Relaxed structures: Fm-3m TbAs(100) on P63/mmc CaIn2P2(0001)

5 cells of TbAs(100) on 6 of CaIn2P2(0001), with [011] along [11-20]; the film is strained by +1.8% and −2.0% in the plane and +0.3% along its normal. The learned potential PET-MAD placed the film on the substrate, for up to three pairs of terminations. DFT then relaxed up to 6 Å on each side of the interface, with the rest of the substrate held and the rest of the film rigid, and the same atoms of each slab alone.

The interface (20 As, 18 Ca, 36 In, 36 P and 20 Tb atoms), relaxed in r2SCAN+rVV10:
130
Lattice="4.0356 0 0 0 20.9696 0 0 0 48" pbc="T T F"
In 2.017 1.164 6.522
In 0 4.659 6.522
In 2.017 8.154 6.522
In 0 11.649 6.522
In 2.017 15.144 6.522
In 0 18.639 6.522
P 0.001 2.332 7.778
P 2.019 5.827 7.778
P 0.001 9.322 7.778
P 2.019 12.817 7.778
P 0.001 16.312 7.778
P 2.019 19.807 7.778
Ca 0.002 0.003 9.506
Ca 2.019 3.498 9.506
Ca 0.002 6.993 9.506
Ca 2.019 10.488 9.506
Ca 0.002 13.982 9.506
Ca 2.019 17.477 9.506
P 2.018 1.165 11.324
P 0 4.66 11.324
P 2.018 8.155 11.324
P 0 11.65 11.324
P 2.018 15.145 11.324
P 0 18.64 11.324
In 0 2.33 12.5
In 2.018 5.825 12.5
In 0 9.32 12.5
In 2.018 12.815 12.5
In 0 16.31 12.5
In 2.018 19.805 12.5
In 0 2.33 15.28
In 2.018 5.825 15.28
In 0 9.32 15.28
In 2.018 12.815 15.28
In 0 16.31 15.28
In 2.018 19.805 15.28
P 2.018 1.165 16.457
P 0 4.66 16.457
P 2.018 8.155 16.457
P 0 11.65 16.457
P 2.018 15.145 16.457
P 0 18.64 16.457
Ca 0 0 18.246
Ca 2.018 3.495 18.246
Ca 0 6.99 18.246
Ca 2.018 10.485 18.246
Ca 0 13.98 18.246
Ca 2.018 17.475 18.246
P 0 2.33 20.035
P 2.018 5.825 20.035
P 0 9.32 20.035
P 2.018 12.815 20.035
P 0 16.31 20.035
P 2.018 19.805 20.035
In 2.018 1.165 21.211
In 0 4.66 21.211
In 2.018 8.155 21.211
In 0 11.65 21.211
In 2.018 15.145 21.211
In 0 18.64 21.211
In 2.018 1.165 23.991
In 0 4.66 23.991
In 2.018 8.155 23.991
In 0 11.65 23.991
In 2.018 15.145 23.991
In 0 18.64 23.991
P 0 2.33 25.168
P 2.018 5.825 25.168
P 0 9.32 25.168
P 2.018 12.815 25.168
P 0 16.31 25.168
P 2.018 19.805 25.168
Ca 2.018 3.487 26.927
Ca 2.018 10.512 26.906
Ca 2.017 17.468 26.928
Ca 0 20.944 26.94
Ca 0 14.024 26.974
Ca 4.035 6.996 27.05
P 0 11.665 28.534
P 4.035 18.619 28.596
P 2.017 1.167 28.721
P 0.002 4.646 28.804
P 2.019 15.19 28.77
P 2.018 8.163 29.178
In 4.035 2.246 29.877
In 2.018 12.821 29.883
In 2.017 19.665 29.906
In 4.035 9.599 29.982
In 0.001 16.365 29.963
In 2.02 5.713 30.115
As 4.035 1.821 32.548
As 4.035 10.18 32.601
As 4.035 5.987 32.657
Tb 2.017 8.061 32.703
As 4.035 14.382 32.708
As 4.035 18.571 32.744
Tb 2.017 3.918 32.849
Tb 2.017 16.478 32.789
Tb 2.018 20.603 32.828
Tb 2.018 12.354 32.879
Tb 0 1.785 35.65
As 2.018 3.896 35.631
Tb 0 6.01 35.626
As 2.017 8.087 35.585
Tb 0 10.168 35.636
Tb 0 14.402 35.632
As 2.017 16.474 35.646
Tb 0 18.558 35.627
As 2.018 20.688 35.649
As 2.017 12.255 35.672
As 4.035 1.797 38.516
Tb 2.019 3.894 38.547
As 4.035 5.991 38.516
Tb 2.019 8.088 38.547
As 4.035 10.185 38.516
Tb 2.019 12.281 38.547
As 4.035 14.379 38.516
Tb 2.019 16.475 38.547
As 4.035 18.573 38.516
Tb 2.019 20.669 38.547
Tb 4.035 1.799 41.338
Tb 4.035 5.993 41.338
Tb 4.035 10.187 41.338
Tb 4.035 14.38 41.338
Tb 4.035 18.574 41.338
As 2.019 3.895 41.48
As 2.019 8.089 41.48
As 2.019 12.283 41.48
As 2.019 16.477 41.48
As 2.019 20.67 41.48

The strained slab of Fm-3m TbAs(100) alone (20 As and 20 Tb atoms), relaxed in r2SCAN+rVV10:
40
Lattice="4.0356 0 0 0 20.9696 0 0 0 22.4" pbc="T T F"
As 0.002 1.805 6.801
As 0.002 5.999 6.8
As 0.001 10.193 6.802
As 0.002 14.386 6.8
As 0.002 18.581 6.8
Tb 2.017 3.903 6.948
Tb 2.016 8.097 6.947
Tb 2.018 12.292 6.947
Tb 2.018 16.485 6.947
Tb 2.018 20.679 6.947
Tb 0.001 1.804 9.732
Tb 0.002 5.998 9.732
Tb 0.002 10.191 9.732
Tb 0.002 14.385 9.732
Tb 0.001 18.58 9.731
As 2.018 3.901 9.773
As 2.018 8.095 9.773
As 2.018 12.289 9.773
As 2.018 16.483 9.773
As 2.018 20.677 9.773
As 0.002 1.801 12.636
As 0.002 5.995 12.636
As 0.002 10.189 12.636
As 0.002 14.383 12.636
As 0.002 18.577 12.636
Tb 2.022 3.898 12.666
Tb 2.022 8.092 12.666
Tb 2.022 12.286 12.666
Tb 2.022 16.48 12.666
Tb 2.022 20.674 12.666
Tb 0.002 1.803 15.458
Tb 0.002 5.997 15.458
Tb 0.002 10.191 15.458
Tb 0.002 14.385 15.458
Tb 0.002 18.579 15.458
As 2.022 3.899 15.6
As 2.022 8.093 15.6
As 2.022 12.287 15.6
As 2.022 16.481 15.6
As 2.022 20.675 15.6
